Relaxed structures from a DFT study of C on O's site in a stack of amorphous Al2O3 between Mo(110) electrodes

They can include metastable forms and reference structures, such as a clean host or a free molecule. Learned potentials proposed many of the starting structures, and made any amorphous part.

A periodic cell (Al66CMo80O98), relaxed in r2SCAN:
245
Lattice="10.3305 0 0 -0.961 10.8722 0 0.2817 -0.5914 27.2371" pbc="T T T"
Mo 1.258 0.735 0.038
Mo 8.734 4.194 0.038
Mo 3.204 8.204 0.023
Mo 8.938 1.415 0.071
Mo 3.647 2.809 0.085
Mo 6.102 4.957 0.11
Mo 0.823 6.144 0.06
Mo 8.539 6.854 0.074
Mo 5.461 10.549 0.059
Mo 7.027 8.638 2.148
Mo 7.774 0.492 2.201
Mo 5.103 1.169 2.203
Mo 2.478 1.816 2.171
Mo -0.142 2.509 2.214
Mo 7.52 3.165 2.226
Mo 4.882 3.881 2.184
Mo 2.258 4.525 2.188
Mo -0.358 5.168 2.204
Mo 7.298 5.932 2.223
Mo 4.63 6.587 2.219
Mo 1.996 7.221 2.187
Mo -0.631 7.917 2.201
Mo 4.381 9.317 2.168
Mo 1.767 9.96 2.162
Mo -0.866 10.647 2.211
Mo 3.93 0.133 4.41
Mo 1.291 0.776 4.432
Mo 6.326 2.167 4.427
Mo 3.674 2.834 4.427
Mo 1.042 3.496 4.414
Mo 6.087 4.861 4.444
Mo 3.449 5.543 4.423
Mo 0.82 6.225 4.395
Mo 8.484 6.919 4.394
Mo 5.845 7.594 4.441
Mo 3.22 8.285 4.426
Mo 0.592 8.952 4.404
Mo 8.248 9.639 4.426
Mo 5.615 10.317 4.425
Mo 8.964 1.479 4.452
Mo 8.719 4.208 4.463
Mo 2.235 4.548 6.633
Mo -0.386 5.187 6.638
Mo 4.657 6.591 6.65
Mo -0.566 7.966 6.565
Mo 7.066 8.644 6.646
Mo -0.862 10.683 6.649
Mo 7.78 0.455 6.663
Mo 5.149 1.106 6.654
Mo 2.484 1.822 6.677
Mo 10.162 2.505 6.671
Mo 7.533 3.184 6.717
Mo 4.889 3.832 6.681
Mo 7.255 5.887 6.705
Mo 2.018 7.25 6.653
Mo 4.414 9.283 6.658
Mo 1.79 9.962 6.672
Mo 8.779 7.106 8.66
Mo 5.827 7.537 8.726
Mo 3.94 0.096 8.824
Mo 9.089 1.55 8.834
Mo 3.618 2.74 8.797
Mo 3.332 5.434 8.75
Mo 0.613 9.049 8.793
Mo 1.352 0.731 8.907
Mo 0.959 3.618 8.878
Mo 8.699 4.278 8.881
Mo 0.816 6.324 8.934
Mo 3.235 8.156 8.884
Mo 5.672 10.347 8.925
Mo 6.325 2.107 8.957
C 7.269 5.903 9.035
Mo 8.265 9.67 8.982
Mo 5.83 4.6 9.081
O 2.651 4.037 10.239
O 9.771 3.091 10.258
O 1.42 7.738 10.432
O 4.379 7.715 10.747
O 4.007 -0.213 11.034
O 1.187 1.058 11.049
Al 7.822 0.494 11.06
Al 5.022 1.417 11.138
Al 8.3 7.813 11.067
O 5.495 4.897 11.215
Al 4.444 9.488 11.159
Al 9.482 10.486 11.154
Al 6.898 3.822 11.617
Al 5.322 6.551 11.638
O 3.495 1.991 11.882
O 7.983 2.189 11.873
Al 2.588 3.451 11.894
Al 2.561 0.373 11.972
O 6.94 7.201 12.009
O 8.486 4.686 12.067
Al 0.809 8.035 12.085
Al 9.568 3.207 12.161
O 0.495 9.747 12.16
O 9.087 -0.081 12.323
O 9.52 7.317 12.371
O 0.95 3.657 12.536
O 5.908 1.001 12.737
O 4.037 9.383 12.934
O 6.274 3.48 13.329
Al 8.942 5.854 13.309
O 4.887 6.879 13.344
O 3.25 4.155 13.396
O 1.831 7.595 13.524
Al 7.388 2.076 13.614
O 3.014 0.241 13.737
Al 4.818 0.122 13.806
Al 6.596 7.367 13.783
Al 3.586 7.973 13.833
O 9.025 2.902 13.975
Al 7.923 10.357 14.007
Al 1.573 4.322 14.184
O 0.099 5.563 14.24
O 7.023 8.93 14.202
Al 4.776 3.719 14.254
O 7.61 6.097 14.481
O 7.758 0.707 14.717
O 10.447 -0.296 14.905
Al 1.123 6.79 15.029
Al 1.904 -0.112 15.068
O 4.597 2.237 15.179
O 1.011 3.117 15.28
O 5.169 5.095 15.332
O 4.396 10.432 15.344
O 2.365 5.588 15.351
O 3.802 7.856 15.584
Al 9.555 3.278 15.672
O 1.676 9.357 15.872
Al 3.909 6.119 16.025
Al 6.923 -0.08 16.138
Al 6.817 5.353 16.113
O 7.894 3.84 16.223
O 2.07 1.148 16.278
Al 9.875 -0.031 16.599
Al 3.742 1.641 16.57
O 0.431 7.088 16.647
Al 3.517 9.455 16.628
O 7.457 9.895 16.675
O 9.754 1.743 16.884
O 6.721 6.908 16.976
Al 1.358 2.707 17.082
O 0.2 4.16 17.233
O 6.789 1.254 17.309
Al 0.847 8.669 17.372
O 4.246 0.281 17.541
O 5.198 9.537 17.546
Al 6.987 2.982 17.609
Al 6.716 8.518 17.611
O -0.284 10.014 17.59
O 3.126 2.901 17.706
O 6.008 4.413 17.688
O 4.003 6.178 17.73
Al 0.371 5.739 17.901
O 2.605 8.666 18.082
Al 5.7 0.328 18.641
Al 9.505 1.924 18.677
O 8.262 3.155 18.9
Al 5.274 5.514 18.869
O 1.708 6.194 18.992
Al 3.236 7.184 18.981
O 0.827 2.34 19.087
O 9.481 5.949 19.14
O 9.356 0.263 19.182
O 0.352 8.431 19.184
O 5.517 2.148 19.275
Al 3.938 2.937 19.284
O 7.328 8.554 19.296
Al -0.569 9.943 19.437
Al 2.184 9.648 19.637
Al 8.361 4.756 19.687
O 4.928 7.155 19.738
O 3.944 4.601 19.855
O 3.739 10.298 19.941
O 1.866 -0.067 20.036
O 6.913 0.29 20.056
O 6.686 5.252 20.072
Al 0.803 7.044 20.314
Al 7.379 10.127 20.362
Al 1.548 1.608 20.524
Al 6.428 7.614 20.618
O 2.346 8.162 20.593
O 3.213 2.122 20.711
Al 6.485 1.878 20.894
O 9.019 9.833 21.148
O 9.111 4.59 21.34
Al 3.209 5.031 21.431
Al 4.722 10.083 21.393
O 8.087 2.057 21.495
O 6.263 9.169 21.455
O 5.613 3.3 21.639
O -0.364 7.467 21.624
O 1.9 6.14 21.681
Al 6.158 4.985 21.923
O 0.55 2.04 21.974
O 7.267 6.62 21.956
Al 9.331 2.994 22.119
O 4.593 5.861 22.148
Al 8.974 6.158 22.149
O 5.392 0.855 22.167
Al 4.174 2.428 22.268
Al 2.629 7.724 22.37
O 3.89 8.968 22.507
O 2.92 3.743 22.597
Al -0.474 9.075 22.583
O 1.362 -0.28 23.436
O 1.212 8.31 23.498
O 8.384 8.882 23.649
Al 0.664 1.323 23.669
O 9.251 3.5 23.805
O 6.152 4.729 23.773
O 8.916 6.153 23.894
O 4.37 2.177 24.037
Al 4.771 5.984 23.962
O 5.843 7.415 24.026
O 5.746 10.236 23.993
Al 5.483 0.715 24.081
O 9.28 0.954 24.069
O 3.313 7.143 24.08
Al 7.588 7.327 24.159
Al 4.605 8.783 24.204
Al 2.362 3.941 24.295
Al 7.476 10.286 24.255
O 1.155 5.302 24.468
O 6.713 1.967 24.724
O 1.466 2.485 24.727
Al 1.499 9.819 24.718
O 3.304 10.25 24.705
Al 5.468 3.424 24.868
O 3.895 4.668 24.922
Al 9.73 4.881 24.913
Al 1.661 7.027 24.888
Al 8.456 2.363 24.982
O 7.747 7.436 25.957
O 4.928 8.466 26.033
O 7.509 10.154 26.012
Mo 4.153 -0.358 27.095
Mo 1.274 2.81 27.075
Mo 3.759 4.989 27.132
Mo 6.565 1.701 27.173
Mo 6.096 7.036 27.21
Mo 0.87 8.383 27.157
Mo 8.599 8.947 27.234

A periodic cell (Al66CMo80O98), relaxed in r2SCAN:
245
Lattice="10.3305 0 0 -0.961 10.8722 0 0.2817 -0.5914 27.2371" pbc="T T T"
Mo 1.239 0.746 0.036
Mo 8.721 4.205 0.035
Mo 3.184 8.226 0.018
Mo 8.297 9.552 0.001
Mo 5.454 10.564 0.05
Mo 8.919 1.435 0.069
Mo 3.626 2.825 0.075
Mo 6.087 4.973 0.102
Mo 0.807 6.166 0.057
Mo 8.528 6.871 0.07
Mo 7.006 8.659 2.137
Mo 7.751 0.511 2.199
Mo 5.081 1.188 2.185
Mo 2.46 1.833 2.166
Mo -0.159 2.52 2.207
Mo 7.504 3.184 2.221
Mo 4.869 3.897 2.178
Mo 2.239 4.542 2.18
Mo -0.37 5.185 2.195
Mo 7.28 5.952 2.213
Mo 4.612 6.604 2.21
Mo 1.973 7.239 2.188
Mo -0.652 7.935 2.2
Mo 4.355 9.338 2.157
Mo 1.74 9.983 2.158
Mo -0.888 10.666 2.213
Mo 3.893 0.146 4.395
Mo 1.262 0.801 4.437
Mo 6.31 2.193 4.42
Mo 3.659 2.851 4.416
Mo 1.035 3.507 4.401
Mo 8.718 4.218 4.435
Mo 6.083 4.884 4.444
Mo 3.438 5.561 4.411
Mo 0.806 6.253 4.389
Mo 8.472 6.939 4.383
Mo 5.821 7.628 4.417
Mo 3.189 8.31 4.417
Mo 0.549 8.971 4.431
Mo 8.223 9.66 4.424
Mo 5.585 10.346 4.402
Mo 8.937 1.508 4.464
Mo 5.101 1.118 6.621
Mo 2.258 4.58 6.625
Mo -0.378 5.203 6.608
Mo 7.279 5.912 6.624
Mo 4.661 6.63 6.622
Mo 1.988 7.262 6.646
Mo -0.626 7.974 6.615
Mo 7.012 8.684 6.607
Mo 4.357 9.307 6.638
Mo 7.735 0.484 6.656
Mo 2.457 1.837 6.675
Mo -0.163 2.53 6.68
Mo 4.877 3.854 6.672
Mo 1.727 9.977 6.669
Mo 9.405 10.716 6.679
Mo 7.537 3.214 6.774
Mo 8.501 6.976 8.619
Mo 5.791 7.609 8.747
Mo 3.824 0.059 8.823
Mo 3.676 2.814 8.815
Mo 6.046 4.924 8.816
Mo 3.41 5.488 8.756
Mo 0.476 9.026 8.798
Mo 1.315 0.786 8.93
Mo 9.046 1.701 8.871
Mo 6.074 1.937 8.925
Mo 1.11 3.618 8.894
Mo 0.823 6.395 8.888
Mo 3.205 8.158 8.854
Mo 5.648 10.322 8.923
Mo 9.03 4.479 8.966
Mo 8.235 9.658 8.972
C 7.451 3.314 9.197
O 9.967 3.127 10.345
O 2.758 4.096 10.287
O 1.388 7.776 10.415
O 4.428 7.671 10.711
Al 8.357 7.684 11.029
Al 7.791 0.487 11.053
O 1.152 1.007 11.069
O 5.741 4.907 11.058
Al 4.41 9.449 11.126
O 2.996 10.621 11.054
Al 4.958 1.376 11.182
Al 9.458 10.432 11.17
Al 7.008 3.807 11.601
Al 5.432 6.517 11.581
O 3.448 1.96 11.931
O 8.012 2.188 11.856
Al 2.635 3.472 11.925
Al 2.525 0.346 12.009
O 7.001 7.214 12.047
O 8.56 4.668 12.089
Al 0.83 8.022 12.095
Al 9.651 3.193 12.191
O 0.465 9.723 12.21
O 9.042 -0.13 12.314
O 9.567 7.271 12.365
O 1.014 3.664 12.591
O 5.912 0.967 12.731
O 4.067 9.323 12.909
O 6.306 3.47 13.298
Al 8.987 5.841 13.338
O 4.925 6.812 13.289
O 3.315 4.173 13.413
O 1.866 7.56 13.511
Al 7.418 2.065 13.611
Al 4.843 0.041 13.782
O 3.043 0.186 13.754
Al 6.616 7.343 13.795
Al 3.628 7.898 13.8
O 9.066 2.868 13.98
Al 7.917 10.32 14.011
Al 1.627 4.324 14.22
Al 4.833 3.725 14.268
O 0.133 5.555 14.278
O 6.993 8.911 14.259
O 7.65 6.088 14.502
O 7.769 0.691 14.712
O 10.455 -0.322 14.899
Al 1.157 6.797 15.048
Al 1.919 -0.153 15.077
O 4.639 2.272 15.218
O 1.05 3.11 15.3
O 5.22 5.11 15.336
O 4.409 10.418 15.34
O 2.401 5.591 15.373
O 3.851 7.838 15.555
Al 9.588 3.267 15.681
O 1.682 9.301 15.865
Al 3.952 6.114 16.036
Al 6.938 -0.098 16.136
Al 6.859 5.347 16.134
O 7.918 3.821 16.222
O 2.091 1.118 16.272
Al 9.895 -0.044 16.596
Al 3.762 1.627 16.565
Al 3.538 9.432 16.621
O 0.442 7.066 16.662
O 7.476 9.892 16.69
O 9.778 1.728 16.882
O 6.761 6.893 17.011
Al 1.379 2.682 17.095
O 0.211 4.139 17.245
O 6.805 1.237 17.309
Al 0.857 8.646 17.384
O 4.262 0.261 17.533
O 5.214 9.518 17.54
Al 6.999 2.966 17.608
Al 6.739 8.512 17.621
O -0.265 10.002 17.59
O 3.137 2.88 17.711
O 6.034 4.407 17.69
O 4.033 6.181 17.738
Al 0.392 5.718 17.91
O 2.621 8.65 18.079
Al 5.713 0.32 18.637
Al 9.521 1.915 18.674
O 8.277 3.142 18.9
Al 5.303 5.51 18.874
O 1.729 6.181 18.994
Al 3.254 7.175 18.993
O 0.845 2.324 19.084
O 9.374 0.259 19.187
O 9.511 5.934 19.16
O 0.363 8.42 19.189
O 5.528 2.143 19.269
Al 3.949 2.932 19.285
O 7.344 8.56 19.308
Al -0.557 9.933 19.441
Al 2.199 9.638 19.633
Al 8.378 4.742 19.692
O 4.951 7.15 19.748
O 3.957 4.597 19.853
O 3.753 10.289 19.937
O 1.881 -0.079 20.039
O 6.924 0.289 20.053
O 6.703 5.227 20.078
Al 0.806 7.025 20.312
Al 7.393 10.135 20.369
Al 1.558 1.596 20.527
Al 6.44 7.628 20.629
O 2.364 8.148 20.585
O 3.221 2.117 20.71
Al 6.49 1.876 20.891
O 9.033 9.832 21.152
O 9.117 4.584 21.349
Al 3.213 5.026 21.426
Al 4.729 10.083 21.395
O 8.091 2.051 21.5
O 6.276 9.18 21.466
O 5.615 3.295 21.639
O -0.359 7.462 21.623
O 1.902 6.133 21.68
Al 6.16 4.981 21.919
O 0.555 2.037 21.973
O 7.269 6.621 21.953
Al 9.335 2.988 22.123
O 4.593 5.857 22.146
Al 8.975 6.156 22.149
O 5.395 0.853 22.165
Al 4.177 2.425 22.267
Al 2.634 7.719 22.366
O 3.895 8.965 22.503
O 2.92 3.74 22.593
Al -0.465 9.071 22.585
O 1.365 -0.277 23.439
O 1.214 8.312 23.489
O 8.387 8.884 23.649
Al 0.667 1.324 23.671
O 9.252 3.501 23.808
O 6.151 4.729 23.771
O 8.912 6.157 23.896
O 4.368 2.175 24.035
Al 4.771 5.984 23.96
O 5.841 7.417 24.024
O 5.746 10.236 23.992
Al 5.483 0.715 24.078
O 9.28 0.957 24.064
O 3.312 7.143 24.078
Al 7.587 7.332 24.158
Al 4.603 8.785 24.201
Al 7.476 10.289 24.249
Al 2.358 3.947 24.287
O 1.151 5.308 24.46
O 6.71 1.968 24.72
O 1.462 2.492 24.727
Al 1.501 9.822 24.715
O 3.303 10.252 24.7
Al 5.465 3.425 24.863
O 3.891 4.67 24.918
Al 9.727 4.887 24.911
Al 1.658 7.032 24.885
Al 8.452 2.364 24.978
O 7.737 7.451 25.956
O 4.919 8.473 26.03
O 7.501 10.171 26.008
Mo 4.137 -0.348 27.099
Mo 1.263 2.823 27.069
Mo 3.742 5.002 27.131
Mo 0.857 8.403 27.15
Mo 6.547 1.717 27.167
Mo 6.079 7.05 27.207

A periodic cell (Al66CMo80O98), relaxed in r2SCAN:
245
Lattice="10.3305 0 0 -0.961 10.8722 0 0.2817 -0.5914 27.2371" pbc="T T T"
Mo 1.242 0.727 0.03
Mo 8.725 4.191 0.037
Mo 3.181 8.2 0.015
Mo 8.293 9.532 0.004
Mo 8.92 1.414 0.072
Mo 3.625 2.812 0.083
Mo 6.089 4.955 0.107
Mo 0.81 6.149 0.06
Mo 8.533 6.853 0.071
Mo 5.446 10.542 0.054
Mo 7.009 8.635 2.139
Mo 7.756 0.488 2.199
Mo 5.08 1.167 2.19
Mo 2.46 1.813 2.168
Mo -0.156 2.5 2.205
Mo 7.501 3.162 2.216
Mo 4.864 3.881 2.185
Mo 2.237 4.526 2.191
Mo -0.377 5.164 2.206
Mo 7.279 5.932 2.22
Mo 4.608 6.587 2.21
Mo 1.974 7.217 2.189
Mo -0.653 7.914 2.213
Mo 4.357 9.318 2.166
Mo 1.742 9.956 2.151
Mo -0.881 10.64 2.212
Mo 3.9 0.129 4.411
Mo 1.271 0.769 4.433
Mo 8.947 1.467 4.447
Mo 6.306 2.164 4.409
Mo 3.652 2.836 4.422
Mo 1.027 3.487 4.411
Mo 8.713 4.196 4.44
Mo 6.067 4.869 4.438
Mo 3.423 5.545 4.424
Mo 0.785 6.222 4.419
Mo 8.461 6.918 4.403
Mo 5.816 7.601 4.433
Mo 3.175 8.282 4.423
Mo 0.556 8.934 4.433
Mo 8.225 9.627 4.439
Mo 5.592 10.306 4.405
Mo 5.111 1.1 6.61
Mo 2.233 4.56 6.644
Mo 9.913 5.179 6.626
Mo 4.643 6.611 6.636
Mo 7.011 8.639 6.649
Mo 4.363 9.292 6.645
Mo -0.883 10.653 6.649
Mo 7.762 0.463 6.666
Mo 2.467 1.825 6.682
Mo 10.162 2.502 6.671
Mo 7.527 3.176 6.675
Mo 4.87 3.847 6.676
Mo 7.264 5.89 6.675
Mo 1.978 7.236 6.661
Mo 9.682 7.912 6.672
Mo 1.739 9.942 6.679
Mo 8.464 6.873 8.745
Mo 3.898 0.102 8.821
Mo 9.145 1.469 8.832
Mo 3.688 2.778 8.788
Mo 3.355 5.462 8.764
Mo 5.784 7.62 8.769
Mo 0.517 8.969 8.822
Mo 1.348 0.749 8.882
Mo 6.305 2.131 8.86
Mo 0.967 3.638 8.887
Mo 8.68 4.195 8.937
Mo 5.956 4.96 8.918
Mo 0.684 6.259 8.898
Mo 3.191 8.148 8.851
Mo 8.266 9.619 8.949
Mo 5.632 10.369 8.913
C 7.066 3.486 10.025
O 2.692 4.038 10.238
O 9.824 3.069 10.285
O 1.258 7.626 10.427
O 4.257 7.835 10.797
O 3.995 -0.175 10.998
Al 7.909 0.295 11.03
O 1.188 1.074 11.095
Al 5.046 1.43 11.111
Al -0.741 10.447 11.083
O 5.413 5.11 11.248
Al 4.422 9.573 11.217
Al 8.15 8.166 11.282
Al 5.226 6.729 11.706
Al 6.866 4.261 11.771
O 3.54 2.014 11.89
Al 2.611 3.466 11.898
Al 2.583 0.395 11.985
O 8.404 1.723 12.03
O 6.847 7.344 12.14
Al 0.774 8.01 12.098
O 0.574 9.737 12.121
Al 9.607 3.143 12.18
O 8.562 4.701 12.162
O 8.131 10.05 12.243
O 9.444 7.407 12.435
O 0.978 3.653 12.559
O 5.925 1.076 12.701
O 4.027 9.517 12.98
O 6.338 3.492 13.311
O 3.274 4.153 13.412
Al 8.971 5.908 13.371
O 4.802 6.945 13.426
Al 7.474 2.027 13.544
O 1.827 7.64 13.537
O 2.99 0.287 13.746
Al 4.808 0.341 13.886
Al 6.516 7.355 13.918
Al 3.553 8.115 13.88
O 9.013 2.956 14.027
Al 7.908 10.198 14.023
Al 4.806 3.696 14.226
Al 1.585 4.337 14.194
O 0.138 5.611 14.248
O 7.595 6.084 14.517
O 6.892 8.893 14.476
O 7.796 0.636 14.653
O 9.476 10.533 14.893
Al 1.162 6.824 15.047
Al 1.894 -0.121 15.062
O 4.609 2.127 15.057
O 1.018 3.136 15.294
O 5.181 5.058 15.335
O 2.38 5.595 15.36
O 4.386 10.455 15.356
O 3.783 7.88 15.619
Al 9.552 3.284 15.707
O 1.676 9.355 15.866
Al 3.925 6.128 16.006
Al 6.958 -0.133 16.101
Al 6.821 5.306 16.165
O 2.083 1.149 16.261
O 7.904 3.833 16.3
Al 3.763 1.616 16.538
Al 9.894 -0.023 16.603
Al 3.526 9.465 16.64
O 0.444 7.097 16.659
O 7.492 9.908 16.752
O 9.77 1.746 16.887
O 6.718 6.865 17.042
Al 1.39 2.717 17.078
O 6.801 1.229 17.263
O 0.216 4.162 17.255
Al 0.853 8.68 17.384
O 5.212 9.519 17.536
O 4.254 0.286 17.553
Al 6.734 8.506 17.629
O -0.246 10.049 17.596
O 3.185 2.911 17.65
Al 6.966 2.941 17.681
O 5.981 4.38 17.698
O 4.026 6.201 17.713
Al 0.405 5.745 17.905
O 2.608 8.684 18.09
Al 5.74 0.309 18.616
Al 9.545 1.935 18.68
Al 5.305 5.552 18.846
O 8.283 3.146 18.937
O 1.74 6.205 18.985
Al 3.254 7.198 18.972
O 0.881 2.344 19.061
O 9.398 0.285 19.213
O 5.589 2.167 19.227
Al 3.998 2.959 19.238
O 9.542 5.947 19.179
O 0.342 8.428 19.177
O 7.351 8.55 19.308
Al -0.542 9.955 19.448
Al 2.214 9.665 19.643
Al 8.39 4.766 19.691
O 4.937 7.177 19.738
O 3.978 4.614 19.832
O 3.777 10.296 19.932
O 1.895 -0.062 20.049
O 6.947 0.288 20.029
O 6.721 5.306 20.051
Al 0.8 7.04 20.3
Al 7.408 10.13 20.369
Al 1.594 1.622 20.51
Al 6.449 7.608 20.623
O 2.34 8.177 20.594
O 3.268 2.131 20.663
Al 6.53 1.866 20.882
O 9.043 9.824 21.155
O 9.102 4.577 21.354
Al 3.232 5.036 21.404
Al 4.743 10.074 21.393
O 8.119 2.009 21.523
O 6.286 9.171 21.457
O 5.66 3.301 21.606
O -0.35 7.456 21.631
O 1.919 6.139 21.665
Al 6.182 4.989 21.919
O 0.582 2.044 21.96
O 7.283 6.619 21.978
O 5.42 0.854 22.147
Al 9.349 2.98 22.122
O 4.614 5.856 22.136
Al 4.213 2.433 22.236
Al 8.991 6.149 22.162
Al 2.631 7.723 22.361
O 3.901 8.962 22.5
O 2.945 3.738 22.563
Al -0.46 9.065 22.587
O 1.376 -0.286 23.431
O 1.219 8.303 23.502
Al 0.682 1.316 23.659
O 8.394 8.873 23.652
O 9.266 3.489 23.807
O 6.157 4.719 23.767
O 8.927 6.146 23.907
O 4.386 2.174 24.006
Al 4.775 5.976 23.953
O 5.845 7.408 24.028
O 5.753 10.229 23.985
Al 5.494 0.71 24.067
O 9.297 0.944 24.068
O 3.319 7.134 24.07
Al 7.592 7.318 24.154
Al 4.609 8.777 24.201
Al 2.373 3.934 24.259
Al 7.484 10.279 24.251
O 1.163 5.292 24.439
O 6.719 1.958 24.722
O 1.481 2.482 24.712
Al 1.509 9.815 24.713
O 3.311 10.249 24.695
Al 5.47 3.416 24.861
O 3.896 4.657 24.911
Al 9.745 4.872 24.914
Al 1.669 7.01 24.881
Al 8.464 2.352 24.977
O 7.74 7.43 25.956
O 4.919 8.46 26.031
O 7.498 10.151 26.01
Mo 4.136 -0.364 27.096
Mo 1.266 2.81 27.069
Mo 3.739 4.988 27.131
Mo 6.549 1.698 27.173
Mo 6.079 7.032 27.209
Mo 0.855 8.385 27.154
